Relaxed surfaces of Sr3LaMnCrO8 (Amm2)

Miller indices refer to the conventional cell with roughly a = 5.5 Å, b = 5.5 Å, c = 12.6 Å. A slab's termination, or an adsorbate's site, needn't be the most stable one. Unless it was free, the lattice is the bulk crystal's, which may come from another functional.

A (110) slab (6 Cr, 6 La, 6 Mn, 48 O and 18 Sr atoms, net moment 4 μB), relaxed in r2SCAN+U:
84
Lattice="7.6513 0 0 0 12.4838 0 0 0 25.2811" pbc="T T F"
O 0.038 4.429 7.662
O 3.776 4.402 7.72
O 0.087 10.742 7.83
O 3.715 10.716 7.782
Mn 5.732 10.77 7.829
Sr 5.738 2.594 7.929
Sr 5.741 6.293 7.94
O 5.715 0.178 7.955
La 1.881 2.598 8.022
Sr 1.89 6.287 7.968
O 5.809 8.759 8.047
Cr 1.924 10.587 7.982
O 1.917 0.414 8.124
O 1.853 8.758 8.085
Cr 7.635 4.482 9.646
O 3.83 6.412 9.601
O 7.623 6.539 9.646
O 0.018 2.47 9.653
O 3.793 2.495 9.661
O 5.689 4.422 9.674
O 1.941 4.462 9.698
Mn 3.823 4.477 9.651
La 7.554 8.986 9.72
Sr 3.834 12.451 9.727
Sr 7.633 12.477 9.735
Sr 3.87 8.947 9.76
O 1.878 10.68 9.836
O 5.756 10.699 9.873
O 3.847 4.46 11.541
Sr 1.901 2.663 11.693
La 5.716 2.692 11.724
O 7.605 4.435 11.657
Sr 1.899 6.238 11.676
Sr 5.727 6.255 11.673
O 0.038 10.665 11.738
O 1.888 0.162 11.764
O 5.74 0.338 11.771
O 1.953 8.728 11.771
O 5.689 8.702 11.787
Mn 1.903 10.729 11.756
O 3.774 10.706 11.753
Cr 5.732 10.751 11.755
O 3.85 2.46 13.494
O 7.586 2.486 13.51
O 1.85 4.423 13.543
Cr 3.807 4.509 13.526
O 5.765 4.464 13.528
Mn 7.635 4.487 13.525
O 7.65 6.404 13.517
O 3.799 6.58 13.51
Sr 3.812 0.013 13.608
La 3.823 8.934 13.557
Sr 7.637 8.905 13.588
O 1.933 10.677 13.624
Sr 7.64 12.48 13.605
O 5.691 10.702 13.74
O 0.009 4.438 15.445
O 3.783 4.457 15.408
Sr 5.669 2.705 15.522
Sr 1.906 6.235 15.546
O 1.916 0.297 15.635
La 1.984 2.744 15.561
Sr 5.704 6.209 15.555
O 1.869 8.711 15.628
O 5.746 8.737 15.62
Cr 1.903 10.724 15.635
O 3.849 10.664 15.608
Mn 5.716 10.719 15.63
O 7.597 10.703 15.583
O 5.709 0.17 15.68
O 0.035 2.516 17.196
O 3.73 2.517 17.234
O 7.622 6.656 17.157
Sr 7.649 0.045 17.314
Sr 3.797 0.051 17.341
Cr 7.615 4.345 17.299
O 3.824 6.42 17.326
La 0.006 8.84 17.259
Sr 3.8 8.836 17.352
O 1.8 4.5 17.451
Mn 3.807 4.528 17.452
O 5.823 4.474 17.499
O 5.763 10.644 17.562
O 1.849 10.671 17.619

A (100) slab (2 Cr, 2 La, 2 Mn, 16 O and 6 Sr atoms), relaxed in r2SCAN+U with the first 12 atoms held:
28
Lattice="5.4154 0 0 2.7077 6.2419 0 0 0 26.4502" pbc="T T F"
Cr 5.415 1.752 11.861
La 2.708 3.541 11.861
O 5.415 3.77 11.861
O 2.708 5.918 11.861
Sr 5.415 6.217 11.861
O 1.395 1.8 13.225
O 4.02 1.8 13.225
Sr 5.415 0.007 14.563
Mn 2.708 1.749 14.563
Sr 5.415 3.572 14.563
O 2.708 3.758 14.563
O 5.415 6.073 14.563
O 4.233 1.815 8.044
O 5.405 6.131 9.15
Mn 2.909 1.766 9.196
Sr 5.418 3.645 9.179
Sr 2.724 6.194 9.166
O 2.728 3.72 9.307
O 1.281 1.791 10.361
O 3.94 1.763 10.631
O 1.306 1.817 15.776
O 3.954 1.781 15.999
La 2.736 3.597 17.2
O 5.335 3.731 17.245
O 2.739 5.985 17.231
Cr 5.625 1.769 17.273
Sr 5.421 6.18 17.259
O 1.744 1.904 18.362

A (100) slab (3 Cr, 3 La, 3 Mn, 24 O and 9 Sr atoms), relaxed in r2SCAN+U with the first 16 atoms held:
42
Lattice="5.4154 0 0 2.7077 6.2419 0 0 0 31.8553" pbc="T T F"
O 1.395 1.8 13.225
O 4.02 1.8 13.225
Sr 5.415 0.007 14.563
Mn 2.708 1.749 14.563
Sr 5.415 3.572 14.563
O 2.708 3.758 14.563
O 5.415 6.073 14.563
O 1.395 1.8 15.902
O 4.02 1.8 15.902
Cr 5.415 1.752 17.266
La 2.708 3.541 17.266
O 5.415 3.77 17.266
O 2.708 5.918 17.266
Sr 5.415 6.217 17.266
O 1.395 1.8 18.63
O 4.02 1.8 18.63
O 4.233 1.811 8.048
O 5.402 6.126 9.145
Mn 2.909 1.759 9.198
Sr 5.41 3.645 9.177
Sr 2.716 6.187 9.16
O 2.72 3.714 9.307
O 1.278 1.781 10.354
O 3.93 1.758 10.642
Cr 5.431 1.745 11.849
O 5.43 3.77 11.83
La 2.663 3.545 11.857
O 2.71 5.921 11.854
Sr 5.377 6.213 11.876
Sr 5.391 0.022 19.971
Mn 2.704 1.744 19.982
Sr 5.384 3.573 19.961
O 2.713 3.762 19.986
O 5.411 6.073 19.99
O 1.296 1.824 21.182
O 3.947 1.779 21.411
La 2.729 3.604 22.607
O 2.733 5.993 22.645
Cr 5.619 1.772 22.683
O 5.321 3.733 22.657
Sr 5.412 6.18 22.676
O 1.738 1.909 23.77

A (110) slab (9 Cr, 9 La, 9 Mn, 72 O and 27 Sr atoms, net moment 4 μB), relaxed in r2SCAN+U with the first 42 atoms held:
126
Lattice="7.6513 0 0 0 12.4838 0 0 0 31.0195" pbc="T T F"
Sr 3.811 0.025 13.597
O 3.811 2.472 13.597
O 7.637 2.484 13.597
O 1.86 4.442 13.617
O 5.762 4.442 13.577
Cr 3.811 4.49 13.597
Mn 7.637 4.493 13.597
O 7.637 6.411 13.597
O 3.811 6.566 13.597
La 3.811 8.943 13.597
Sr 7.637 8.911 13.597
O 1.918 10.684 13.558
O 5.704 10.684 13.635
Sr 7.637 12.477 13.597
O 5.72 0.169 15.51
O 1.895 0.324 15.51
La 1.895 2.701 15.51
Sr 5.72 2.67 15.51
O 0.002 4.442 15.471
O 3.787 4.442 15.548
Sr 5.72 6.235 15.51
Sr 1.895 6.266 15.51
O 1.895 8.714 15.51
O 5.72 8.726 15.51
Cr 1.895 10.732 15.51
O 3.846 10.684 15.49
Mn 5.72 10.735 15.51
O 7.595 10.684 15.53
Sr 7.629 0.025 17.423
O 3.804 2.484 17.423
O 7.629 2.472 17.423
O 1.93 4.442 17.402
O 5.678 4.442 17.443
Mn 3.804 4.493 17.423
Cr 7.629 4.49 17.423
O 3.804 6.411 17.423
O 7.629 6.566 17.423
Sr 3.804 8.911 17.423
La 7.629 8.943 17.423
O 5.737 10.684 17.384
Sr 3.804 12.477 17.423
O 1.871 10.684 17.461
O 0.011 4.447 7.705
O 3.691 10.693 7.723
O 3.796 4.424 7.779
O 0.121 10.715 7.767
Mn 5.731 10.757 7.799
O 5.719 0.167 7.909
Cr 1.921 10.456 7.939
Sr 5.739 2.593 7.964
La 1.874 2.664 8.015
Sr 1.884 6.262 8.007
Sr 5.74 6.291 7.973
O 5.811 8.749 8.036
O 1.865 8.678 8.071
O 1.917 0.564 8.152
O 3.831 2.516 9.717
O 7.623 2.484 9.709
O 5.686 4.449 9.737
O 1.942 4.454 9.748
Mn 3.827 4.481 9.706
Cr 7.627 4.488 9.701
O 3.819 6.409 9.666
O 7.626 6.535 9.694
Sr 0.003 12.479 9.685
Sr 3.811 12.453 9.678
Sr 3.88 8.938 9.774
La 7.533 8.976 9.751
O 1.882 10.663 9.78
O 5.753 10.715 9.815
O 3.842 4.452 11.624
O 1.897 0.163 11.702
O 5.731 0.361 11.734
Sr 1.9 2.657 11.702
La 5.728 2.689 11.713
O 7.613 4.437 11.706
Sr 1.899 6.241 11.703
Sr 5.726 6.255 11.707
O 1.934 8.718 11.729
O 5.717 8.693 11.704
O 0.037 10.678 11.678
Mn 1.904 10.727 11.705
O 3.771 10.693 11.712
Cr 5.728 10.759 11.699
O 1.892 0.163 19.318
O 5.709 0.361 19.285
Sr 1.889 2.657 19.317
La 5.713 2.689 19.307
O 3.827 4.437 19.313
Sr 1.891 6.241 19.317
Sr 5.714 6.255 19.313
O 1.855 8.718 19.29
O 5.724 8.693 19.315
O 0.019 10.693 19.308
Mn 1.885 10.727 19.314
O 3.752 10.678 19.341
Cr 5.713 10.759 19.321
O 7.598 4.452 19.396
Sr 7.56 8.938 21.245
O 1.907 10.663 21.239
O 5.688 10.715 21.205
O 3.818 2.484 21.31
O 7.609 2.516 21.302
O 5.755 4.449 21.283
O 1.847 4.454 21.272
Cr 3.813 4.488 21.319
Mn 7.613 4.481 21.314
O 3.815 6.535 21.326
La 3.908 8.976 21.268
Sr 3.786 12.479 21.335
Sr 7.629 12.453 21.342
O 7.621 6.409 21.354
O 1.873 0.564 22.867
O 1.925 8.678 22.948
La 1.915 2.664 23.005
Sr 1.905 6.262 23.012
Sr 5.7 6.291 23.047
O 5.629 8.749 22.984
O 5.721 0.167 23.111
Sr 5.702 2.593 23.055
Cr 1.868 10.456 23.081
O 7.644 4.424 23.241
Mn 5.709 10.757 23.22
O 3.779 4.447 23.315
O 0.098 10.693 23.296
O 3.669 10.715 23.252
